Relaxed point defects in Na7Bi2Nb5O21 (R3)

Each is one defect in a periodic cell, named by the atoms that it adds and removes. Nearby atoms may have rearranged, and its site needn't be the most stable one. Unless it was free, the lattice is the bulk crystal's, which may come from another functional.

One interstitial Cu atom (Bi4CuNa14Nb10O42, net moment 1 μB), relaxed in r2SCAN with the lattice free:
71
Lattice="7.2191 4.1047 5.2667 -7.2095 4.1459 5.2218 0.0404 -8.3563 5.3265" pbc="T T T"
O 0.038 -1.861 1.344
O -1.582 0.924 1.365
O 1.62 0.917 1.455
Bi -0.01 -0.021 2.266
O 1.666 -0.736 3.529
O 0.663 -3.532 3.592
O -3.488 1.468 3.638
O -1.154 -1.279 3.656
O -0.523 1.56 3.676
O 2.997 2.016 3.865
Na 1.041 2.954 4.791
Na -3.103 -0.553 4.899
Na 1.987 -2.343 5.19
Na -5.216 1.818 5.24
Na -0.047 -0.003 5.628
Na 4.133 3.486 5.611
Na 1.018 -5.414 5.748
O 2.084 4.017 6.637
O -0.622 3.105 6.694
O -0.983 -4.651 6.777
O 2.303 -3.782 6.828
O 3.147 -1.177 6.795
O 1.6 1.344 6.755
O 4.553 1.388 6.774
O -2.56 -2.139 6.888
O 0.319 -1.961 6.872
O -4.645 0.066 6.867
O -1.947 0.508 6.887
O -3.721 2.72 6.881
Bi 4.129 -4.82 7.59
Bi -6.131 -1.2 7.643
Nb 3.033 0.469 7.65
Nb -1.985 2.271 7.646
Nb -1.024 -2.97 7.664
Cu -5.152 1.71 7.817
Nb -2.007 -5.931 8.137
Nb 6.042 1.11 8.053
Nb 1.079 2.855 8.113
Nb -4.005 4.661 8.05
Nb 2.035 -2.476 8.242
Nb -2.944 -0.629 8.299
O -2.543 3.76 8.944
O 0.957 4.597 8.893
O 2.042 -0.634 8.995
O 4.712 0.239 9.041
O -0.386 2.005 8.977
O 2.547 2.107 9.004
O -2.029 -4.287 9.058
O 0.541 -3.283 9.072
O -4.484 -1.47 9.057
O 3.482 -3.187 9.162
O -1.557 -1.505 9.168
O -3.005 1.05 9.157
Na -4.1 -3.594 10.034
Na -1.036 5.268 10.014
Na 5.173 -1.891 10.122
Na 0.11 -0.016 10.161
Na -0.956 -3.126 10.928
Na 3.218 0.517 10.92
Na -2.025 2.325 10.9
O -2.981 -2.892 11.999
O 0.459 -1.568 11.953
O 3.736 -1.496 11.969
O -1.301 0.385 12.009
O 1.317 1.134 11.992
O -0.602 3.747 12.019
Bi 2.106 -2.453 12.804
Nb -0.008 -0.054 13.384
O 1.625 -0.89 14.169
O 0.03 1.695 14.309
O -1.295 -0.916 14.394
